Relaxed structures from a DFT study of N at the coincidence interface of Mo(110) with N-terminated WC-type TaN(0001)

They can include metastable forms and reference structures, such as a clean host or a free molecule. Learned potentials proposed many of the starting structures, and made any amorphous part.

A slab (Mo89N57Ta42), relaxed in r2SCAN with the first 43 atoms held:
188
Lattice="0 7.7175 0 -13.6428 0 0 0 0 34.03" pbc="T T F"
Ta -7.311 0.34 13.397
Ta -13.247 1.516 13.412
Ta -2.503 2.002 13.376
Ta -5.38 2.527 13.371
Ta -8.296 3.112 13.43
Ta -0.578 4.255 13.393
Ta -3.467 4.739 13.373
Ta -6.343 5.292 13.394
Ta -12.262 6.477 13.447
Ta -1.54 6.986 13.381
Ta -4.421 7.488 13.366
Ta -10.272 0.92 13.471
Ta -11.268 3.704 13.487
Ta -9.288 5.874 13.455
N -6.949 1.996 14.668
N -7.91 4.771 14.691
N -5.987 6.945 14.685
N -8.869 7.511 14.684
N -12.034 0.483 14.808
N -1.248 0.929 14.797
N -4.09 1.382 14.767
N -9.873 2.564 14.752
N -13.005 3.226 14.801
N -2.207 3.646 14.785
N -5.044 4.138 14.751
N -0.305 5.943 14.792
N -3.147 6.373 14.777
N -10.993 5.407 14.867
Mo -2.553 1.939 16.229
Mo -5.4 2.187 16.242
Mo -0.736 4.326 16.245
Mo -3.5 4.634 16.224
Mo -1.613 6.983 16.233
Mo -4.436 7.294 16.222
Mo -13.432 1.659 16.27
Mo -9.119 4.539 16.331
Mo -6.352 4.677 16.347
Mo -12.505 6.724 16.314
Mo -10.798 1.793 16.408
Mo -8.129 2.03 16.39
Mo -9.86 7.12 16.394
Mo -7.203 7.239 16.376
Mo -11.783 4.179 16.456
N -1.13 0.949 6.517
N -4.054 1.506 6.497
N -6.982 2.056 6.526
N -12.825 3.148 6.546
N -2.104 3.708 6.506
N -5.03 4.263 6.503
N -7.956 4.809 6.543
N -0.157 5.907 6.531
N -3.079 6.466 6.499
N -6.007 7.019 6.512
N -11.853 0.388 6.556
N -9.905 2.596 6.564
N -10.878 5.349 6.565
N -8.931 7.561 6.554
Ta -2.456 2.038 7.529
Ta -5.387 2.59 7.528
Ta -3.432 4.795 7.524
Ta -6.365 5.344 7.542
Ta -1.482 6.996 7.541
Ta -4.409 7.552 7.521
Ta -7.343 0.38 7.556
Ta -10.27 0.921 7.597
Ta -13.18 1.476 7.572
Ta -8.321 3.133 7.576
Ta -11.241 3.677 7.599
Ta -0.509 4.237 7.557
Ta -9.296 5.885 7.591
Ta -12.211 6.434 7.587
N -1.173 0.915 9.124
N -4.11 1.458 9.104
N -7.05 2.01 9.132
N -2.151 3.669 9.113
N -5.091 4.213 9.109
N -8.026 4.768 9.15
N -0.197 5.879 9.139
N -3.129 6.421 9.105
N -6.071 6.968 9.118
N -11.9 0.367 9.166
N -9.968 2.568 9.173
N -12.867 3.125 9.156
N -10.934 5.325 9.175
N -8.999 7.526 9.162
Ta -7.361 0.352 10.521
Ta -13.203 1.473 10.536
Ta -2.483 2.011 10.493
Ta -5.409 2.554 10.493
Ta -8.336 3.113 10.542
Ta -0.534 4.226 10.519
Ta -3.458 4.762 10.489
Ta -6.385 5.311 10.509
Ta -1.508 6.977 10.504
Ta -4.433 7.515 10.487
Ta -10.284 0.916 10.566
Ta -11.256 3.676 10.572
Ta -9.31 5.872 10.559
Ta -12.229 6.434 10.555
N -4.101 1.441 11.929
N -2.164 3.663 11.944
N -5.073 4.197 11.937
N -3.132 6.407 11.933
N -6.044 6.954 11.939
N -11.914 0.385 12.007
N -1.191 0.92 11.956
N -7.022 2.002 11.95
N -9.959 2.572 12.016
N -12.885 3.146 11.994
N -8.001 4.766 11.974
N -10.94 5.336 12.027
N -0.217 5.894 11.973
N -8.982 7.523 11.99
Mo -0.846 0.584 18.501
Mo -6.303 0.713 18.495
Mo -3.575 0.688 18.473
Mo -1.766 3.196 18.496
Mo -7.241 3.281 18.496
Mo -4.483 3.28 18.481
Mo -13.588 5.704 18.544
Mo -8.166 5.827 18.527
Mo -2.665 5.806 18.477
Mo -5.397 5.855 18.479
Mo -11.801 0.55 18.596
Mo -9.061 0.661 18.605
Mo -12.709 3.114 18.618
Mo -9.973 3.193 18.623
Mo -10.879 5.728 18.608
Mo -5.41 1.979 20.741
Mo -2.691 1.952 20.733
Mo -3.604 4.54 20.727
Mo -4.5 7.121 20.732
Mo -1.791 7.09 20.747
Mo -13.613 1.922 20.774
Mo -10.867 1.919 20.815
Mo -8.127 1.939 20.785
Mo -11.791 4.488 20.813
Mo -9.033 4.501 20.797
Mo -6.315 4.55 20.754
Mo -0.886 4.508 20.765
Mo -12.702 7.061 20.787
Mo -9.947 7.066 20.807
Mo -7.215 7.099 20.762
Mo -11.79 0.632 23.007
Mo -9.048 0.633 23.003
Mo -6.324 0.657 22.983
Mo -3.618 0.654 22.985
Mo -0.885 0.651 22.989
Mo -12.704 3.214 23.003
Mo -9.962 3.213 23.014
Mo -7.223 3.233 23.006
Mo -4.514 3.232 22.975
Mo -1.797 3.224 22.973
Mo -13.616 5.787 22.991
Mo -10.873 5.776 23.018
Mo -8.133 5.783 23.014
Mo -5.415 5.806 22.982
Mo -2.695 5.803 22.965
Mo -13.612 1.933 25.231
Mo -10.884 1.922 25.244
Mo -8.163 1.901 25.214
Mo -2.703 1.949 25.241
Mo -5.431 1.953 25.239
Mo -11.792 4.501 25.249
Mo -3.602 4.548 25.203
Mo -0.877 4.51 25.22
Mo -12.705 7.073 25.242
Mo -7.201 7.077 25.225
Mo -4.489 7.101 25.222
Mo -1.782 7.084 25.22
Mo -9.039 4.487 25.259
Mo -6.306 4.527 25.273
Mo -9.964 7.05 25.253
Mo -6.326 0.632 27.319
Mo -3.553 0.716 27.292
Mo -1.793 3.262 27.348
Mo -4.61 3.393 27.28
Mo -8.001 5.689 27.296
Mo -2.631 5.816 27.326
Mo -9.111 0.549 27.369
Mo -11.786 0.616 27.375
Mo -0.861 0.675 27.356
Mo -7.398 2.929 27.396
Mo -12.723 3.215 27.364
Mo -10.02 3.183 27.371
Mo -10.872 5.766 27.363
Mo -0.004 5.813 27.364
N -6.257 4.597 27.51

A slab (Mo89N57Ta42), relaxed in r2SCAN with the first 43 atoms held:
188
Lattice="0 7.7175 0 -13.6428 0 0 0 0 34.03" pbc="T T F"
Ta -7.311 0.34 13.397
Ta -13.247 1.516 13.412
Ta -2.503 2.002 13.376
Ta -5.38 2.527 13.371
Ta -8.296 3.112 13.43
Ta -0.578 4.255 13.393
Ta -3.467 4.739 13.373
Ta -6.343 5.292 13.394
Ta -12.262 6.477 13.447
Ta -1.54 6.986 13.381
Ta -4.421 7.488 13.366
Ta -10.272 0.92 13.471
Ta -11.268 3.704 13.487
Ta -9.288 5.874 13.455
N -6.949 1.996 14.668
N -7.91 4.771 14.691
N -5.987 6.945 14.685
N -8.869 7.511 14.684
N -12.034 0.483 14.808
N -1.248 0.929 14.797
N -4.09 1.382 14.767
N -9.873 2.564 14.752
N -13.005 3.226 14.801
N -2.207 3.646 14.785
N -5.044 4.138 14.751
N -0.305 5.943 14.792
N -3.147 6.373 14.777
N -10.993 5.407 14.867
Mo -2.553 1.939 16.229
Mo -5.4 2.187 16.242
Mo -0.736 4.326 16.245
Mo -3.5 4.634 16.224
Mo -1.613 6.983 16.233
Mo -4.436 7.294 16.222
Mo -13.432 1.659 16.27
Mo -9.119 4.539 16.331
Mo -6.352 4.677 16.347
Mo -12.505 6.724 16.314
Mo -10.798 1.793 16.408
Mo -8.129 2.03 16.39
Mo -9.86 7.12 16.394
Mo -7.203 7.239 16.376
Mo -11.783 4.179 16.456
N -1.129 0.949 6.517
N -4.053 1.506 6.498
N -6.98 2.057 6.526
N -12.824 3.148 6.547
N -2.103 3.708 6.506
N -5.029 4.263 6.503
N -7.954 4.81 6.542
N -0.155 5.907 6.531
N -3.077 6.466 6.499
N -6.005 7.019 6.512
N -11.851 0.388 6.557
N -9.903 2.596 6.564
N -10.877 5.349 6.565
N -8.929 7.561 6.554
Ta -2.456 2.037 7.529
Ta -5.387 2.59 7.528
Ta -3.432 4.795 7.524
Ta -6.365 5.345 7.542
Ta -1.482 6.996 7.541
Ta -4.409 7.552 7.521
Ta -7.343 0.38 7.556
Ta -10.27 0.921 7.597
Ta -13.18 1.476 7.572
Ta -8.32 3.133 7.576
Ta -11.24 3.676 7.6
Ta -0.508 4.236 7.557
Ta -9.296 5.885 7.591
Ta -12.21 6.433 7.588
N -1.173 0.915 9.124
N -4.11 1.458 9.104
N -7.051 2.01 9.132
N -2.151 3.669 9.113
N -5.091 4.213 9.109
N -8.026 4.767 9.15
N -0.198 5.879 9.139
N -3.13 6.421 9.105
N -6.072 6.968 9.118
N -11.9 0.367 9.166
N -9.968 2.568 9.173
N -12.867 3.125 9.156
N -10.934 5.325 9.175
N -8.999 7.526 9.162
Ta -7.361 0.352 10.521
Ta -13.203 1.473 10.536
Ta -2.483 2.011 10.494
Ta -5.409 2.554 10.493
Ta -8.336 3.112 10.542
Ta -0.534 4.226 10.519
Ta -3.458 4.762 10.489
Ta -6.385 5.311 10.509
Ta -1.508 6.977 10.504
Ta -4.433 7.515 10.487
Ta -10.284 0.916 10.566
Ta -11.256 3.676 10.572
Ta -9.31 5.872 10.559
Ta -12.229 6.434 10.555
N -4.101 1.441 11.929
N -2.164 3.663 11.943
N -5.073 4.197 11.937
N -3.132 6.407 11.933
N -6.044 6.954 11.939
N -11.914 0.385 12.007
N -1.191 0.92 11.956
N -7.022 2.002 11.95
N -9.959 2.572 12.016
N -12.885 3.145 11.994
N -8.001 4.766 11.974
N -10.94 5.336 12.027
N -0.218 5.894 11.973
N -8.982 7.523 11.99
Mo -0.848 0.586 18.499
Mo -6.302 0.712 18.497
Mo -3.576 0.691 18.473
Mo -1.765 3.199 18.495
Mo -7.24 3.282 18.495
Mo -4.483 3.281 18.482
Mo -13.589 5.706 18.544
Mo -8.165 5.829 18.529
Mo -2.666 5.806 18.48
Mo -5.397 5.857 18.475
Mo -11.8 0.553 18.595
Mo -9.06 0.663 18.605
Mo -12.709 3.115 18.617
Mo -9.972 3.194 18.622
Mo -10.877 5.728 18.61
Mo -5.412 1.982 20.745
Mo -2.691 1.953 20.733
Mo -3.599 4.546 20.724
Mo -4.506 7.122 20.74
Mo -1.792 7.095 20.75
Mo -13.613 1.926 20.775
Mo -10.867 1.921 20.814
Mo -8.124 1.941 20.787
Mo -11.789 4.49 20.811
Mo -9.028 4.499 20.801
Mo -6.311 4.547 20.753
Mo -0.885 4.513 20.761
Mo -12.703 7.065 20.785
Mo -9.949 7.069 20.8
Mo -7.217 7.096 20.761
Mo -11.787 0.641 23.003
Mo -9.04 0.644 23.002
Mo -6.316 0.66 22.991
Mo -3.615 0.659 22.99
Mo -0.887 0.659 22.993
Mo -12.704 3.222 22.998
Mo -9.953 3.208 23.022
Mo -7.217 3.226 23.025
Mo -4.513 3.228 22.97
Mo -1.796 3.23 22.968
Mo -13.611 5.799 22.989
Mo -10.878 5.785 23.006
Mo -8.144 5.779 22.993
Mo -5.417 5.801 22.98
Mo -2.691 5.818 22.959
Mo -13.602 1.944 25.225
Mo -10.88 1.932 25.236
Mo -5.413 1.939 25.248
Mo -2.696 1.976 25.228
Mo -11.783 4.505 25.244
Mo -0.869 4.536 25.222
Mo -3.595 4.559 25.177
Mo -7.232 7.034 25.194
Mo -12.7 7.088 25.239
Mo -9.969 7.061 25.24
Mo -4.502 7.095 25.249
Mo -1.79 7.108 25.228
Mo -8.134 1.902 25.251
Mo -9.044 4.489 25.252
Mo -6.317 4.501 25.259
Mo -9.08 0.606 27.346
Mo -3.61 0.795 27.295
Mo -7.218 3.075 27.307
Mo -1.761 3.267 27.331
Mo -6.452 0.225 27.365
Mo -11.808 0.63 27.369
Mo -0.862 0.704 27.358
Mo -12.68 3.248 27.366
Mo -9.98 3.169 27.369
Mo -4.373 3.65 27.356
Mo -8.235 5.706 27.391
Mo -13.624 5.827 27.365
Mo -10.862 5.765 27.375
Mo -2.606 5.887 27.38
N -5.412 1.938 27.614

A slab (Mo89N57Ta42), relaxed in r2SCAN with the first 43 atoms held:
188
Lattice="0 7.7175 0 -13.6428 0 0 0 0 34.03" pbc="T T F"
Ta -7.311 0.34 13.397
Ta -13.247 1.516 13.412
Ta -2.503 2.002 13.376
Ta -5.38 2.527 13.371
Ta -8.296 3.112 13.43
Ta -0.578 4.255 13.393
Ta -3.467 4.739 13.373
Ta -6.343 5.292 13.394
Ta -12.262 6.477 13.447
Ta -1.54 6.986 13.381
Ta -4.421 7.488 13.366
Ta -10.272 0.92 13.471
Ta -11.268 3.704 13.487
Ta -9.288 5.874 13.455
N -6.949 1.996 14.668
N -7.91 4.771 14.691
N -5.987 6.945 14.685
N -8.869 7.511 14.684
N -12.034 0.483 14.808
N -1.248 0.929 14.797
N -4.09 1.382 14.767
N -9.873 2.564 14.752
N -13.005 3.226 14.801
N -2.207 3.646 14.785
N -5.044 4.138 14.751
N -0.305 5.943 14.792
N -3.147 6.373 14.777
N -10.993 5.407 14.867
Mo -2.553 1.939 16.229
Mo -5.4 2.187 16.242
Mo -0.736 4.326 16.245
Mo -3.5 4.634 16.224
Mo -1.613 6.983 16.233
Mo -4.436 7.294 16.222
Mo -13.432 1.659 16.27
Mo -9.119 4.539 16.331
Mo -6.352 4.677 16.347
Mo -12.505 6.724 16.314
Mo -10.798 1.793 16.408
Mo -8.129 2.03 16.39
Mo -9.86 7.12 16.394
Mo -7.203 7.239 16.376
Mo -11.783 4.179 16.456
N -1.897 3.764 4.536
N -1.477 3.905 5.545
N -1.146 0.969 6.498
N -4.006 1.516 6.477
N -6.946 2.085 6.521
N -12.797 3.13 6.531
N -4.989 4.29 6.486
N -0.139 5.963 6.511
N -3.088 6.417 6.495
N -5.996 7.071 6.518
N -11.838 0.381 6.553
N -9.894 2.618 6.58
N -7.913 4.814 6.55
N -10.842 5.365 6.576
N -8.909 7.555 6.564
Ta -5.312 2.611 7.436
Ta -13.194 1.492 7.517
Ta -6.314 5.376 7.525
Ta -1.495 6.974 7.503
Ta -4.367 7.543 7.53
Ta -7.337 0.412 7.571
Ta -10.263 0.934 7.587
Ta -2.443 1.986 7.606
Ta -8.309 3.13 7.598
Ta -11.263 3.697 7.607
Ta -0.501 4.246 7.584
Ta -3.446 4.828 7.619
Ta -9.269 5.883 7.583
Ta -12.216 6.41 7.598
N -1.185 0.914 9.128
N -4.084 1.446 9.105
N -7.072 2.004 9.14
N -12.873 3.142 9.147
N -2.141 3.673 9.097
N -5.079 4.231 9.108
N -8.034 4.762 9.148
N -0.192 5.866 9.134
N -3.139 6.415 9.131
N -6.069 6.969 9.12
N -11.902 0.368 9.152
N -9.97 2.563 9.173
N -10.942 5.323 9.187
N -9 7.527 9.161
Ta -7.362 0.351 10.524
Ta -13.203 1.475 10.525
Ta -2.478 2.015 10.501
Ta -5.408 2.554 10.476
Ta -8.338 3.111 10.547
Ta -0.534 4.226 10.518
Ta -3.453 4.759 10.502
Ta -6.387 5.311 10.505
Ta -1.505 6.976 10.5
Ta -4.433 7.516 10.491
Ta -10.287 0.915 10.564
Ta -11.257 3.676 10.574
Ta -9.313 5.872 10.558
Ta -12.229 6.436 10.555
N -4.102 1.444 11.928
N -7.02 2.003 11.948
N -5.076 4.193 11.934
N -3.13 6.409 11.935
N -6.044 6.952 11.94
N -11.916 0.387 12.006
N -1.188 0.92 11.955
N -9.959 2.571 12.017
N -12.887 3.144 11.993
N -2.161 3.663 11.952
N -8.002 4.766 11.975
N -10.94 5.336 12.027
N -0.217 5.893 11.974
N -8.983 7.524 11.99
Mo -0.846 0.584 18.5
Mo -6.305 0.711 18.495
Mo -3.575 0.686 18.473
Mo -1.766 3.197 18.495
Mo -7.24 3.281 18.494
Mo -4.483 3.279 18.48
Mo -13.589 5.702 18.544
Mo -8.165 5.826 18.525
Mo -2.664 5.804 18.477
Mo -5.4 5.854 18.477
Mo -11.802 0.55 18.596
Mo -9.061 0.66 18.605
Mo -12.706 3.112 18.619
Mo -9.973 3.194 18.625
Mo -10.877 5.727 18.612
Mo -5.415 1.979 20.74
Mo -2.687 1.951 20.734
Mo -3.601 4.538 20.729
Mo -4.5 7.118 20.732
Mo -1.785 7.083 20.744
Mo -13.616 1.921 20.776
Mo -10.867 1.915 20.818
Mo -8.127 1.939 20.788
Mo -11.796 4.484 20.81
Mo -9.034 4.498 20.796
Mo -6.317 4.545 20.759
Mo -0.881 4.508 20.761
Mo -12.7 7.061 20.787
Mo -9.953 7.06 20.801
Mo -7.215 7.098 20.769
Mo -11.791 0.638 23.009
Mo -3.603 0.643 22.954
Mo -0.88 0.642 22.985
Mo -9.043 0.653 23.005
Mo -6.32 0.652 22.98
Mo -12.701 3.212 23.008
Mo -9.965 3.219 23.009
Mo -7.22 3.239 23.009
Mo -4.507 3.215 22.973
Mo -1.798 3.218 22.983
Mo -13.618 5.787 22.999
Mo -10.867 5.788 23.018
Mo -8.138 5.804 23.014
Mo -5.426 5.783 22.981
Mo -2.694 5.79 22.965
Mo -13.61 1.933 25.245
Mo -8.146 1.919 25.179
Mo -2.691 1.949 25.199
Mo -5.434 1.95 25.211
Mo -11.787 4.498 25.249
Mo -3.624 4.535 25.223
Mo -0.878 4.508 25.234
Mo -9.964 7.056 25.229
Mo -7.196 7.066 25.236
Mo -4.494 7.088 25.156
Mo -1.795 7.1 25.241
Mo -10.864 1.904 25.264
Mo -9.027 4.475 25.251
Mo -6.317 4.506 25.267
Mo -12.701 7.071 25.25
Mo -3.687 0.701 27.34
Mo -9.955 3.146 27.326
Mo -1.813 3.228 27.34
Mo -4.412 3.28 27.313
Mo -8.249 5.695 27.336
Mo -2.716 5.851 27.312
Mo -11.784 0.609 27.364
Mo -8.979 0.554 27.36
Mo -0.89 0.673 27.356
Mo -12.672 3.229 27.361
Mo -10.863 5.768 27.354
Mo -0.003 5.773 27.357
Mo -6.753 1.761 27.518
Mo -5.88 7.158 27.527

A slab (Mo89N57Ta42), relaxed in r2SCAN with the first 43 atoms held:
188
Lattice="0 7.7175 0 -13.6428 0 0 0 0 34.03" pbc="T T F"
Ta -7.311 0.34 13.397
Ta -13.247 1.516 13.412
Ta -2.503 2.002 13.376
Ta -5.38 2.527 13.371
Ta -8.296 3.112 13.43
Ta -0.578 4.255 13.393
Ta -3.467 4.739 13.373
Ta -6.343 5.292 13.394
Ta -12.262 6.477 13.447
Ta -1.54 6.986 13.381
Ta -4.421 7.488 13.366
Ta -10.272 0.92 13.471
Ta -11.268 3.704 13.487
Ta -9.288 5.874 13.455
N -6.949 1.996 14.668
N -7.91 4.771 14.691
N -5.987 6.945 14.685
N -8.869 7.511 14.684
N -12.034 0.483 14.808
N -1.248 0.929 14.797
N -4.09 1.382 14.767
N -9.873 2.564 14.752
N -13.005 3.226 14.801
N -2.207 3.646 14.785
N -5.044 4.138 14.751
N -0.305 5.943 14.792
N -3.147 6.373 14.777
N -10.993 5.407 14.867
Mo -2.553 1.939 16.229
Mo -5.4 2.187 16.242
Mo -0.736 4.326 16.245
Mo -3.5 4.634 16.224
Mo -1.613 6.983 16.233
Mo -4.436 7.294 16.222
Mo -13.432 1.659 16.27
Mo -9.119 4.539 16.331
Mo -6.352 4.677 16.347
Mo -12.505 6.724 16.314
Mo -10.798 1.793 16.408
Mo -8.129 2.03 16.39
Mo -9.86 7.12 16.394
Mo -7.203 7.239 16.376
Mo -11.783 4.179 16.456
N -1.129 0.949 6.517
N -4.053 1.506 6.498
N -6.981 2.057 6.526
N -12.824 3.148 6.547
N -2.103 3.708 6.506
N -5.029 4.263 6.503
N -7.955 4.81 6.543
N -0.155 5.907 6.531
N -3.078 6.466 6.499
N -6.005 7.019 6.512
N -11.851 0.388 6.557
N -9.903 2.596 6.564
N -10.877 5.349 6.565
N -8.929 7.561 6.554
Ta -2.456 2.037 7.529
Ta -5.387 2.59 7.528
Ta -3.432 4.795 7.523
Ta -6.365 5.345 7.542
Ta -1.482 6.996 7.541
Ta -4.409 7.552 7.521
Ta -7.343 0.38 7.556
Ta -10.27 0.921 7.597
Ta -13.18 1.476 7.572
Ta -8.321 3.133 7.576
Ta -11.241 3.676 7.6
Ta -0.509 4.236 7.557
Ta -9.296 5.885 7.591
Ta -12.211 6.433 7.587
N -1.174 0.915 9.124
N -4.11 1.458 9.104
N -7.051 2.009 9.132
N -2.151 3.668 9.113
N -5.091 4.213 9.109
N -8.026 4.767 9.15
N -0.198 5.879 9.139
N -3.13 6.421 9.106
N -6.072 6.968 9.118
N -11.9 0.367 9.166
N -9.968 2.568 9.173
N -12.867 3.125 9.156
N -10.934 5.325 9.175
N -8.999 7.526 9.162
Ta -7.361 0.352 10.521
Ta -13.203 1.473 10.536
Ta -2.483 2.011 10.493
Ta -5.409 2.554 10.493
Ta -8.336 3.112 10.542
Ta -0.534 4.226 10.519
Ta -3.458 4.762 10.489
Ta -6.385 5.311 10.509
Ta -1.508 6.977 10.504
Ta -4.433 7.515 10.487
Ta -10.284 0.916 10.566
Ta -11.256 3.676 10.572
Ta -9.31 5.872 10.559
Ta -12.229 6.434 10.555
N -4.101 1.441 11.929
N -2.164 3.663 11.944
N -5.073 4.197 11.937
N -3.132 6.407 11.932
N -6.044 6.954 11.939
N -11.914 0.385 12.007
N -1.191 0.92 11.956
N -7.022 2.002 11.95
N -9.959 2.572 12.016
N -12.885 3.145 11.994
N -8.001 4.765 11.974
N -10.94 5.336 12.027
N -0.218 5.894 11.973
N -8.981 7.523 11.99
Mo -0.849 0.587 18.503
Mo -6.306 0.709 18.498
Mo -3.574 0.688 18.474
Mo -1.766 3.204 18.49
Mo -7.239 3.281 18.493
Mo -4.483 3.278 18.486
Mo -13.588 5.707 18.541
Mo -8.163 5.828 18.527
Mo -2.668 5.807 18.48
Mo -5.4 5.855 18.477
Mo -11.8 0.554 18.599
Mo -9.06 0.66 18.602
Mo -12.711 3.115 18.619
Mo -9.971 3.195 18.625
Mo -10.88 5.729 18.607
Mo -2.694 1.948 20.744
Mo -5.411 1.978 20.737
Mo -3.602 4.541 20.731
Mo -4.506 7.118 20.743
Mo -1.788 7.086 20.743
Mo -13.621 1.927 20.775
Mo -10.871 1.909 20.811
Mo -8.125 1.939 20.789
Mo -11.798 4.491 20.806
Mo -9.038 4.499 20.788
Mo -6.321 4.545 20.762
Mo -0.892 4.51 20.762
Mo -12.711 7.063 20.781
Mo -9.946 7.063 20.803
Mo -7.216 7.097 20.775
Mo -9.04 0.648 23.008
Mo -6.326 0.637 23.004
Mo -3.602 0.649 22.961
Mo -11.796 0.654 23
Mo -0.886 0.655 22.993
Mo -12.711 3.221 22.999
Mo -9.963 3.23 22.999
Mo -7.226 3.22 22.984
Mo -4.511 3.218 22.97
Mo -1.797 3.227 22.983
Mo -13.62 5.799 22.996
Mo -10.881 5.793 22.995
Mo -8.117 5.806 23.036
Mo -5.421 5.797 22.988
Mo -2.702 5.798 22.979
Mo -10.875 1.936 25.237
Mo -8.149 1.904 25.192
Mo -5.421 1.913 25.174
Mo -13.607 1.954 25.244
Mo -2.706 1.964 25.239
Mo -6.317 4.439 25.241
Mo -11.783 4.512 25.248
Mo -9.062 4.483 25.185
Mo -3.599 4.528 25.214
Mo -0.871 4.526 25.245
Mo -12.702 7.085 25.249
Mo -10.002 7.089 25.179
Mo -4.519 7.092 25.225
Mo -1.78 7.106 25.228
Mo -7.249 6.985 25.371
N -8.77 6.397 26.875
Mo -9.097 0.659 27.32
Mo -3.628 0.741 27.318
Mo -9.893 3.206 27.343
Mo -10.747 5.733 27.313
Mo -11.769 0.689 27.353
Mo -0.893 0.675 27.357
Mo -12.67 3.249 27.376
Mo -4.535 3.33 27.395
Mo -1.783 3.256 27.356
Mo -13.567 5.829 27.366
Mo -2.666 5.848 27.371
Mo -5.188 5.91 27.406
Mo -6.831 2.266 27.45
Mo -7.566 4.818 27.496
